Relaxed surfaces of CsAlAs4 (Pnma)

Miller indices refer to the conventional cell with roughly a = 10.2 Å, b = 3.9 Å, c = 17.1 Å. A slab's termination, or an adsorbate's site, needn't be the most stable one. Unless it was free, the lattice is the bulk crystal's, which may come from another functional.

A (001) slab (8 Al, 32 As and 8 Cs atoms), relaxed in r2SCAN with the first 24 atoms held:
48
Lattice="7.6294 0 0 0 10.2137 0 0 0 33.8468" pbc="T T F"
As 2.861 9.647 13.464
As 6.676 9.647 13.464
As 0.954 1.046 13.741
As 4.768 1.046 13.741
As 0.954 6.153 13.78
As 4.768 6.153 13.78
As 2.861 4.54 14.057
As 6.676 4.54 14.057
Al 2.861 8.619 15.728
Al 6.676 8.619 15.728
As 0.954 7.113 16.049
As 4.768 7.113 16.049
Cs 0.954 3.367 16.923
Cs 4.768 3.367 16.923
As 2.861 0.299 17.37
As 6.676 0.299 17.37
As 0.954 9.914 18.885
As 4.768 9.914 18.885
Cs 2.861 6.847 19.331
Cs 6.676 6.847 19.331
As 2.861 3.101 20.206
As 6.676 3.101 20.206
Al 0.954 1.595 20.527
Al 4.768 1.595 20.527
Cs 6.676 2.317 8.239
As 0.948 5.308 8.634
As 4.774 5.308 8.634
As 2.861 5.404 10.173
As 6.676 5.438 10.204
Cs 0.965 8.479 10.644
Cs 4.757 8.479 10.644
As 0.953 2.004 11.463
As 4.769 2.004 11.463
Al 2.861 3.494 11.784
Al 6.676 3.508 11.816
As 0.945 5.554 22.155
As 4.777 5.554 22.155
As 6.676 3.942 22.508
As 2.861 3.963 22.497
As 2.861 9.293 22.523
As 6.676 9.244 22.556
As 0.927 0.682 22.842
As 4.795 0.682 22.842
Al 0.926 7.118 23.993
Al 4.796 7.118 23.993
As 2.861 8.264 24.84
As 6.676 8.308 24.899
Cs 2.861 1.639 25.609

A (112) slab (16 Al, 64 As and 16 Cs atoms), relaxed in r2SCAN with the first 42 atoms held:
96
Lattice="10.9028 0 0 2.6694 18.8725 0 0 0 28.6189" pbc="T T F"
As 7.651 5.384 11.9
As 0.721 1.756 12.019
As 4.573 3.204 11.966
As 10.692 8.117 12.046
Al 12.412 17.202 12.058
As 8.068 11.113 12.213
Al 6.293 12.883 12.221
As 9.435 15.049 12.175
Cs 6.824 18.327 12.463
Cs 8.083 1.899 12.848
As 5.472 5.177 13.136
Al 8.614 7.343 13.09
As 6.839 9.113 13.099
Al 2.495 3.024 13.254
As 4.215 12.109 13.266
As 10.333 17.022 13.345
As 3.283 18.47 13.293
As 7.256 14.842 13.411
Cs 3.299 8.43 13.59
As 1.532 5.256 13.778
As 3.316 14.336 13.814
As 10.256 4.536 14.805
As 12.04 13.617 14.841
Cs 10.274 10.443 15.029
As 6.316 4.03 15.208
As 10.289 0.402 15.326
As 3.239 1.851 15.274
As 9.357 6.763 15.353
Al 11.077 15.848 15.365
As 6.733 9.759 15.52
Al 4.958 11.53 15.528
As 8.1 13.695 15.483
Cs 5.49 16.974 15.771
Cs 6.748 0.545 16.156
As 4.137 3.824 16.444
Al 7.279 5.989 16.398
As 5.505 7.76 16.406
Al 1.16 1.671 16.561
As 2.88 10.756 16.573
As 12.852 17.117 16.6
As 5.921 13.489 16.719
As 8.999 15.668 16.652
As 10.624 7.607 7.705
Cs 7.183 18.459 7.674
Cs 1.977 13.434 7.853
As 4.108 16.286 8.165
As 2.079 7.236 8.262
As 12.104 9.545 8.287
As 2.515 2.663 8.525
As 5.389 5.52 8.539
As 9.487 12.378 8.856
As 10.746 16.385 8.927
Cs 9.966 3.712 8.988
Al 3.036 18.127 9.186
Al 7.889 13.998 9.461
As 7.159 6.299 9.713
Cs 4.889 9.557 9.67
Al 10.23 8.83 9.79
As 8.346 10.48 9.798
Al 3.724 4.283 9.944
As 5.581 13.454 9.896
As 11.668 18.409 9.942
As 1.965 0.93 10.078
As 8.659 16.249 10.118
As 2.689 6.498 10.55
As 4.718 15.701 10.461
As 2.53 14.982 11.506
As 11.471 5.841 11.581
Cs 11.681 11.847 11.619
Cs 1.891 7.025 17
As 2.101 13.032 17.038
As 11.042 3.891 17.113
As 10.883 12.374 18.069
As 8.854 3.171 18.158
As 4.913 2.623 18.501
As 11.607 17.943 18.541
As 1.904 0.464 18.677
As 7.991 5.418 18.723
Al 9.848 14.589 18.675
As 5.226 8.393 18.82
Al 3.342 10.042 18.829
Cs 8.683 9.316 18.949
As 6.413 12.574 18.905
Al 5.683 4.874 19.158
Al 10.536 0.746 19.433
Cs 3.606 15.161 19.631
As 2.826 2.487 19.692
As 4.085 6.494 19.763
As 8.183 13.352 20.08
As 11.057 16.209 20.094
As 1.468 9.328 20.332
As 11.493 11.637 20.357
As 9.464 2.587 20.454
Cs 11.595 5.439 20.765
Cs 6.39 0.414 20.945
As 2.949 11.266 20.914

A (001) slab (4 Al, 16 As and 4 Cs atoms), relaxed in r2SCAN with the first 12 atoms held:
24
Lattice="3.8147 0 0 0 10.2137 0 0 0 32.9725" pbc="T T F"
As 2.861 9.647 13.464
As 0.954 1.046 13.741
As 0.954 6.153 13.78
As 2.861 4.54 14.057
Al 2.861 8.619 15.728
As 0.954 7.113 16.049
Cs 0.954 3.367 16.923
As 2.861 0.299 17.37
As 0.954 9.914 18.885
Cs 2.861 6.847 19.331
As 2.861 3.101 20.206
Al 0.954 1.595 20.527
Cs 2.861 2.369 8.345
As 0.954 5.348 8.566
As 2.861 5.457 10.178
Cs 0.954 8.419 10.674
As 0.954 2.021 11.476
Al 2.861 3.542 11.791
As 0.954 5.569 22.142
As 2.861 3.981 22.494
As 2.861 9.321 22.462
As 0.954 0.698 22.864
Al 0.954 7.094 24.029
As 2.861 8.336 24.793

A (103) slab (12 Al, 48 As and 12 Cs atoms), relaxed in r2SCAN:
72
Lattice="3.8147 0 0 0 35.2698 0 0 0 31.186" pbc="T T F"
Cs 0.954 1.972 8.372
As 2.861 14.185 8.702
As 2.861 32.933 8.801
As 2.861 19.098 8.876
Al 0.954 17.643 9.05
As 0.954 8.525 9.299
Al 0.954 10.939 9.575
As 0.954 15.344 9.84
As 2.861 26.926 9.804
Cs 2.861 23.072 9.928
As 0.954 34.066 9.893
As 2.861 12.26 10.266
Cs 0.954 30.159 10.62
As 0.954 4.903 10.678
As 2.861 8.546 10.957
As 0.954 25.98 11.043
As 2.861 1.704 11.294
As 2.861 18.934 11.389
Al 2.861 6.081 11.65
As 0.954 20.519 11.85
As 0.954 3.012 12.281
As 0.954 33.502 12.315
Al 2.861 34.959 12.784
Cs 2.861 15.286 12.964
Cs 0.954 10.858 13.379
Al 0.954 26.736 13.426
As 2.861 23.371 13.795
As 2.861 28.175 13.92
As 2.861 5.943 14.154
Al 0.954 20.269 14.331
As 0.954 7.438 14.808
As 0.954 17.787 14.793
As 0.954 24.652 14.802
Cs 2.861 31.734 15.016
As 2.861 0.633 15.086
As 2.861 21.438 15.337
As 0.954 13.832 15.849
As 0.954 34.637 16.1
Cs 0.954 3.536 16.17
As 2.861 10.618 16.384
As 2.861 17.482 16.393
As 2.861 27.832 16.378
Al 2.861 15.001 16.855
As 0.954 29.327 17.032
As 0.954 7.095 17.266
As 0.954 11.899 17.391
Al 2.861 8.534 17.76
Cs 2.861 24.412 17.807
Cs 0.954 19.984 18.222
Al 0.954 0.311 18.402
As 2.861 1.768 18.871
As 2.861 32.257 18.905
As 2.861 14.75 19.336
Al 0.954 29.189 19.536
As 0.954 16.336 19.797
As 0.954 33.566 19.892
As 2.861 9.29 20.143
As 0.954 26.724 20.229
As 2.861 30.367 20.508
Cs 2.861 5.111 20.566
As 0.954 23.01 20.92
As 2.861 1.204 21.293
Cs 0.954 12.198 21.258
As 2.861 19.926 21.346
As 0.954 8.344 21.382
Al 2.861 24.33 21.611
As 2.861 26.745 21.887
Al 2.861 17.627 22.136
As 0.954 16.172 22.31
As 0.954 2.336 22.385
As 0.954 21.085 22.484
Cs 2.861 33.298 22.814

A (101) slab (8 Al, 32 As and 8 Cs atoms), relaxed in r2SCAN:
48
Lattice="3.8147 0 0 0 20.2338 0 0 0 32.6491" pbc="T T F"
As 0.954 0.206 8.345
Cs 2.861 9.192 8.553
Al 2.861 1.479 8.941
As 2.861 3.958 8.876
As 2.861 12.957 9.099
Cs 2.861 17.53 9.398
As 0.954 14.264 9.928
As 0.954 6.771 10.396
As 0.954 4.313 10.471
As 0.954 10.671 11.252
As 2.861 0.637 11.454
Al 2.861 7.235 11.842
As 0.954 19.379 11.994
Al 0.954 13.015 12.103
As 2.861 9.645 12.535
As 2.861 15.961 13.211
As 2.861 13.522 13.555
As 2.861 5.796 13.858
Cs 0.954 2.695 13.976
Al 0.954 19.015 14.482
As 0.954 16.545 14.742
As 0.954 6.824 15.118
Cs 0.954 10.746 15.444
As 2.861 20.078 15.585
As 0.954 5.312 17.064
Cs 2.861 14.644 17.205
As 2.861 18.566 17.531
As 2.861 8.844 17.907
Al 2.861 6.374 18.167
Cs 2.861 2.461 18.674
As 0.954 19.594 18.792
As 0.954 11.868 19.094
As 0.954 9.429 19.438
As 0.954 15.745 20.114
Al 2.861 12.374 20.546
As 2.861 6.011 20.655
Al 0.954 18.155 20.807
As 0.954 4.519 21.195
As 2.861 14.719 21.397
As 2.861 0.842 22.178
As 2.861 18.618 22.253
As 2.861 11.126 22.721
Cs 0.954 7.86 23.251
As 0.954 12.433 23.55
Al 0.954 3.677 23.708
As 0.954 1.197 23.773
Cs 0.954 16.198 24.096
As 2.861 4.95 24.304
